Relaxed structures from a DFT study of these cases:
- MoOCl4 adsorbed on a full inhibitor layer of 3-hexyne (bound by hexyne → C6H9* + ½ H2; 3.4 per nm²) on bare W(110)
- the reaction MoOCl4 → MoOCl3* + Cl* at a full inhibitor layer of 3-hexyne (bound by hexyne → C6H9* + ½ H2; 3.4 per nm²) on bare W(110)
- MoOCl4 adsorbed on a full inhibitor layer of 3-hexyne (bound by hexyne → C6H9* + ½ H2; 3.4 per nm²), less one molecule per cell, on bare W(110)
- the reaction MoOCl4 → MoOCl3* + Cl* at a full inhibitor layer of 3-hexyne (bound by hexyne → C6H9* + ½ H2; 3.4 per nm²), less one molecule per cell, on bare W(110)

They can include metastable forms and reference structures, such as a clean host or a free molecule. Learned potentials proposed many of the starting structures, and made any amorphous part.

A slab (C24Cl4H36MoOW84, net moment 0.9 μB), relaxed in r2SCAN+rVV10 with the first 42 atoms held:
150
Lattice="12.9382 0 0 -5.9863 11.47 0 0 0 25" pbc="T T F"
W 3.862 0.273 6
W 11.586 0.819 6
W 6.373 1.365 6
W 1.159 1.912 6
W 8.883 2.458 6
W 3.669 3.004 6
W -1.545 3.55 6
W 6.179 4.096 6
W 0.965 4.643 6
W 8.69 5.189 6
W 3.476 5.735 6
W -1.738 6.281 6
W 5.986 6.827 6
W 0.772 7.374 6
W 8.497 7.92 6
W 3.283 8.466 6
W -1.931 9.012 6
W 5.793 9.558 6
W 0.579 10.104 6
W -4.635 10.651 6
W 3.09 11.197 6
W 0 0 8.235
W 7.724 0.546 8.235
W 2.51 1.092 8.235
W 10.235 1.639 8.235
W 5.021 2.185 8.235
W -0.193 2.731 8.235
W 7.531 3.277 8.235
W 2.317 3.823 8.235
W 10.042 4.37 8.235
W 4.828 4.916 8.235
W -0.386 5.462 8.235
W 7.338 6.008 8.235
W 2.124 6.554 8.235
W -3.09 7.101 8.235
W 4.635 7.647 8.235
W -0.579 8.193 8.235
W 7.145 8.739 8.235
W 1.931 9.285 8.235
W -3.283 9.832 8.235
W 4.441 10.378 8.235
W -0.772 10.924 8.235
W 6.37 1.369 10.441
W 8.883 2.437 10.446
W 3.677 3.029 10.438
W -1.715 6.279 10.439
W -4.641 10.649 10.445
W 3.863 0.294 10.475
W 11.564 0.8 10.48
W 1.16 1.92 10.482
W -1.527 3.556 10.47
W 6.171 4.09 10.476
W 0.984 4.659 10.494
W 8.686 5.174 10.468
W 3.477 5.744 10.468
W 5.993 6.843 10.506
W 0.769 7.377 10.511
W 8.513 7.93 10.458
W 3.302 8.472 10.516
W -1.929 9 10.488
W 5.807 9.571 10.468
W 0.568 10.093 10.479
W 3.068 11.184 10.472
W 7.698 0.521 12.623
W 2.531 1.155 12.625
W 10.215 1.671 12.635
W 9.995 4.277 12.594
W -3.076 7.032 12.619
W -3.288 9.889 12.635
W -0.75 10.986 12.642
W 0.05 0.049 12.687
W 5.01 2.193 12.684
W -0.194 2.736 12.658
W 7.528 3.294 12.662
W 2.322 3.825 12.657
W 4.844 4.936 12.678
W -0.436 5.482 12.727
W 7.303 5.95 12.678
W 4.669 7.675 12.696
W 7.191 8.756 12.724
W 2.17 6.585 12.757
W -0.608 8.226 12.771
W 1.878 9.277 12.769
W 4.472 10.371 12.754
O 8.218 7.315 13.962
C 9.375 0.455 14.204
C 5.812 3.492 14.18
C 0.633 3.992 14.209
C 1.302 5.249 14.155
C 6.181 10.233 14.192
C 2.79 10.637 14.167
C 6.604 4.672 14.318
C 5.528 8.969 14.279
Cl -2.276 5.415 14.626
Mo -3.099 8.481 14.726
Cl -2.267 10.893 14.735
C 5.185 2.405 14.92
C 6.708 11.356 14.931
C 1.93 6.238 14.999
C 2.188 9.651 15.017
H 11.924 0.603 15.177
Cl -0.822 8.106 15.234
H 5.89 1.691 15.341
H 10.473 1.933 15.317
H 3.278 3.303 15.319
H 2.842 8.828 15.287
H -0.291 2.462 15.418
H 8.085 2.585 15.427
H 1.251 6.992 15.379
C 9.7 1.17 15.511
H 4.656 7.46 15.514
C 0.363 3.329 15.563
H 3.853 5.41 15.561
C 5.374 8.278 15.62
H 8.184 4.737 15.722
C 7.153 5.103 15.68
H 7.262 6.184 15.698
C 3.984 2.628 15.803
H 6.338 7.802 15.821
H 0.488 10.74 15.818
H 1.322 2.903 15.868
H -4.559 10.416 15.935
H 1.436 0.711 15.991
H 3.47 1.686 15.999
C 2.956 5.83 16.023
C -5.188 11.296 16.01
C 8.52 1.888 16.146
H 10.144 0.455 16.212
C 1.306 10.095 16.153
H 7.741 1.197 16.459
H 0.167 5.23 16.621
H 3.248 6.687 16.634
H -1.269 4.218 16.718
C -0.181 4.199 16.699
H 2.559 5.074 16.711
H 0.875 9.25 16.686
H 4.132 9.739 16.67
H 4.249 3.062 16.774
C 5.03 9.144 16.827
C 6.422 4.656 16.936
Cl -4.07 8.14 16.896
H 1.9 10.653 16.887
H 8.847 2.459 17.018
H 6.391 3.571 17.029
H 5.399 5.031 16.966
H -5.656 11.257 17.001
H 5.856 9.811 17.065
H 0.159 3.8 17.657
H 4.867 8.504 17.697
H 6.948 5.057 17.806

A slab (C24Cl4H36MoOW84), relaxed in r2SCAN+rVV10 with the first 42 atoms held:
150
Lattice="12.9382 0 0 -5.9863 11.47 0 0 0 25" pbc="T T F"
W 3.862 0.273 6
W 11.586 0.819 6
W 6.373 1.365 6
W 1.159 1.912 6
W 8.883 2.458 6
W 3.669 3.004 6
W -1.545 3.55 6
W 6.179 4.096 6
W 0.965 4.643 6
W 8.69 5.189 6
W 3.476 5.735 6
W -1.738 6.281 6
W 5.986 6.827 6
W 0.772 7.374 6
W 8.497 7.92 6
W 3.283 8.466 6
W -1.931 9.012 6
W 5.793 9.558 6
W 0.579 10.104 6
W -4.635 10.651 6
W 3.09 11.197 6
W 0 0 8.235
W 7.724 0.546 8.235
W 2.51 1.092 8.235
W 10.235 1.639 8.235
W 5.021 2.185 8.235
W -0.193 2.731 8.235
W 7.531 3.277 8.235
W 2.317 3.823 8.235
W 10.042 4.37 8.235
W 4.828 4.916 8.235
W -0.386 5.462 8.235
W 7.338 6.008 8.235
W 2.124 6.554 8.235
W -3.09 7.101 8.235
W 4.635 7.647 8.235
W -0.579 8.193 8.235
W 7.145 8.739 8.235
W 1.931 9.285 8.235
W -3.283 9.832 8.235
W 4.441 10.378 8.235
W -0.772 10.924 8.235
W 6.37 1.368 10.441
W 8.883 2.437 10.446
W 3.677 3.029 10.438
W -1.712 6.276 10.436
W -4.641 10.651 10.444
W 3.862 0.292 10.475
W 11.564 0.801 10.479
W 1.161 1.92 10.481
W -1.527 3.555 10.47
W 6.17 4.091 10.476
W 0.984 4.66 10.493
W 8.684 5.173 10.466
W 3.477 5.744 10.47
W 5.993 6.844 10.505
W 0.771 7.377 10.511
W 8.514 7.93 10.458
W 3.302 8.472 10.516
W -1.929 9.001 10.485
W 5.807 9.57 10.47
W 0.568 10.092 10.48
W 3.068 11.183 10.472
W 7.698 0.521 12.622
W 2.533 1.16 12.627
W 10.214 1.674 12.634
W 9.997 4.275 12.598
W -3.077 7.033 12.603
W -3.289 9.889 12.641
W -0.749 10.987 12.642
W 0.052 0.051 12.684
W 5.011 2.191 12.685
W -0.192 2.735 12.655
W 7.527 3.296 12.662
W 2.322 3.824 12.657
W 4.844 4.936 12.678
W -0.437 5.48 12.729
W 7.303 5.948 12.677
W 4.671 7.676 12.699
W 7.192 8.758 12.727
W 2.17 6.587 12.757
W -0.615 8.224 12.77
W 1.878 9.277 12.771
W 4.471 10.371 12.754
O 8.227 7.308 13.963
C 9.375 0.457 14.203
C 5.812 3.493 14.181
C 0.636 3.99 14.21
C 1.303 5.248 14.155
C 6.175 10.24 14.19
C 2.79 10.639 14.168
C 6.604 4.673 14.319
C 5.531 8.97 14.279
Cl -2.259 5.372 14.646
Mo -3.108 8.46 14.685
Cl -2.268 10.887 14.732
C 5.188 2.404 14.921
C 6.71 11.359 14.927
C 1.934 6.236 14.998
C 2.188 9.652 15.017
H 11.934 0.617 15.165
Cl -0.833 8.102 15.233
H 5.896 1.692 15.342
H 10.47 1.946 15.304
H 3.271 3.285 15.317
H 2.844 8.833 15.292
H -0.307 2.474 15.42
H 8.079 2.584 15.427
H 1.255 6.99 15.381
C 9.703 1.179 15.506
H 4.647 7.472 15.513
C 0.367 3.325 15.563
H 3.859 5.407 15.55
C 5.372 8.282 15.621
H 8.186 4.739 15.719
C 7.154 5.104 15.68
H 7.262 6.185 15.698
C 3.988 2.624 15.806
H 6.331 7.797 15.825
H 0.483 10.739 15.811
H 1.319 2.877 15.854
H -4.574 10.403 15.944
H 1.445 0.698 15.989
H 3.486 1.678 16.013
C 2.964 5.826 16.017
C -5.191 11.292 16.01
C 8.524 1.893 16.145
C 1.3 10.095 16.15
H 10.157 0.47 16.207
H 7.75 1.199 16.467
H 0.214 5.223 16.637
H 3.258 6.679 16.63
H 4.169 9.794 16.641
C -0.146 4.197 16.714
H 2.57 5.067 16.704
H 0.867 9.249 16.679
H 4.251 3.071 16.771
H -1.233 4.231 16.75
C 5.032 9.155 16.824
C 6.426 4.656 16.937
Cl -4.043 8.136 16.877
H 1.89 10.654 16.886
H 8.854 2.471 17.012
H 6.393 3.571 17.028
H 5.404 5.033 16.97
H -5.664 11.268 16.998
H 5.881 9.779 17.094
H 0.204 3.786 17.663
H 4.806 8.519 17.683
H 6.955 5.055 17.805

A slab (C24Cl4H36MoOW84, net moment 0.9 μB), relaxed in r2SCAN+rVV10 with the first 42 atoms held:
150
Lattice="12.9382 0 0 -5.9863 11.47 0 0 0 25" pbc="T T F"
W 3.862 0.273 6
W 11.586 0.819 6
W 6.373 1.365 6
W 1.159 1.912 6
W 8.883 2.458 6
W 3.669 3.004 6
W -1.545 3.55 6
W 6.179 4.096 6
W 0.965 4.643 6
W 8.69 5.189 6
W 3.476 5.735 6
W -1.738 6.281 6
W 5.986 6.827 6
W 0.772 7.374 6
W 8.497 7.92 6
W 3.283 8.466 6
W -1.931 9.012 6
W 5.793 9.558 6
W 0.579 10.104 6
W -4.635 10.651 6
W 3.09 11.197 6
W 0 0 8.235
W 7.724 0.546 8.235
W 2.51 1.092 8.235
W 10.235 1.639 8.235
W 5.021 2.185 8.235
W -0.193 2.731 8.235
W 7.531 3.277 8.235
W 2.317 3.823 8.235
W 10.042 4.37 8.235
W 4.828 4.916 8.235
W -0.386 5.462 8.235
W 7.338 6.008 8.235
W 2.124 6.554 8.235
W -3.09 7.101 8.235
W 4.635 7.647 8.235
W -0.579 8.193 8.235
W 7.145 8.739 8.235
W 1.931 9.285 8.235
W -3.283 9.832 8.235
W 4.441 10.378 8.235
W -0.772 10.924 8.235
W 6.37 1.369 10.441
W 8.883 2.437 10.446
W 3.677 3.029 10.439
W -1.715 6.278 10.439
W -4.641 10.65 10.444
W 3.863 0.294 10.475
W 11.564 0.8 10.48
W 1.16 1.92 10.482
W -1.527 3.556 10.469
W 6.171 4.09 10.476
W 0.984 4.659 10.494
W 8.686 5.174 10.467
W 3.477 5.744 10.468
W 5.993 6.843 10.505
W 0.769 7.377 10.511
W 8.512 7.93 10.457
W 3.302 8.472 10.516
W -1.929 9 10.488
W 5.807 9.571 10.468
W 0.568 10.093 10.479
W 3.068 11.184 10.472
W 7.698 0.521 12.623
W 2.533 1.154 12.627
W 10.215 1.671 12.634
W 9.995 4.278 12.593
W -3.078 7.032 12.615
W -3.288 9.888 12.634
W -0.749 10.986 12.641
W 0.05 0.049 12.687
W 5.011 2.194 12.685
W -0.194 2.735 12.657
W 7.527 3.294 12.662
W 2.323 3.824 12.658
W 4.844 4.937 12.679
W -0.436 5.482 12.728
W 7.304 5.95 12.678
W 4.668 7.675 12.695
W 7.191 8.757 12.725
W 2.17 6.585 12.757
W -0.609 8.226 12.77
W 1.878 9.276 12.77
W 4.471 10.372 12.754
O 8.219 7.314 13.963
C 9.374 0.456 14.203
C 5.813 3.493 14.18
C 0.633 3.991 14.209
C 1.301 5.248 14.155
C 6.18 10.234 14.193
C 2.79 10.637 14.168
C 6.606 4.674 14.319
C 5.527 8.97 14.277
Cl -2.268 5.41 14.625
Mo -3.107 8.48 14.723
Cl -2.274 10.899 14.732
C 5.186 2.406 14.921
C 6.706 11.358 14.931
C 1.928 6.237 14.999
C 2.188 9.651 15.018
H 11.922 0.606 15.173
Cl -0.831 8.107 15.235
H 5.89 1.692 15.342
H 10.467 1.944 15.307
H 3.275 3.3 15.316
H 2.843 8.83 15.291
H -0.301 2.468 15.418
H 8.074 2.578 15.426
H 1.248 6.991 15.38
C 9.701 1.176 15.507
H 4.62 7.479 15.503
C 0.36 3.329 15.563
H 3.852 5.412 15.563
C 5.358 8.277 15.615
H 8.186 4.73 15.722
C 7.156 5.102 15.681
H 7.272 6.182 15.698
C 3.985 2.631 15.804
H 6.309 7.775 15.815
H 0.488 10.741 15.818
H 1.316 2.895 15.866
H -4.567 10.418 15.947
H 1.432 0.713 15.994
H 3.474 1.688 16.006
C 2.954 5.829 16.024
C -5.194 11.3 16.014
C 8.519 1.889 16.145
H 10.153 0.466 16.208
C 1.304 10.095 16.153
H 7.748 1.193 16.467
H 0.176 5.231 16.622
H 3.243 6.683 16.639
H -1.263 4.225 16.725
C -0.175 4.202 16.702
H 2.557 5.069 16.709
H 0.871 9.249 16.683
H 4.168 9.788 16.651
H 4.248 3.072 16.772
C 5.032 9.148 16.823
C 6.424 4.659 16.937
Cl -4.079 8.141 16.893
H 1.898 10.65 16.889
H 8.848 2.467 17.012
H 6.388 3.574 17.031
H 5.402 5.039 16.967
H -5.668 11.268 17.002
H 5.885 9.771 17.084
H 0.167 3.801 17.658
H 4.817 8.511 17.684
H 6.951 5.059 17.806
